Relaxed crystal structures

NaLiS (P4/nmm), relaxed in PBEsol:
{"group": "P4/nmm", "origin": 2, "cell": {"a": 3.992, "c": 6.484}, "sites": [["Na", "2c", 0.25, 0.25, 0.351], ["Li", "2a", 0.75, 0.25, 0], ["S", "2c", 0.25, 0.25, 0.7836]]}
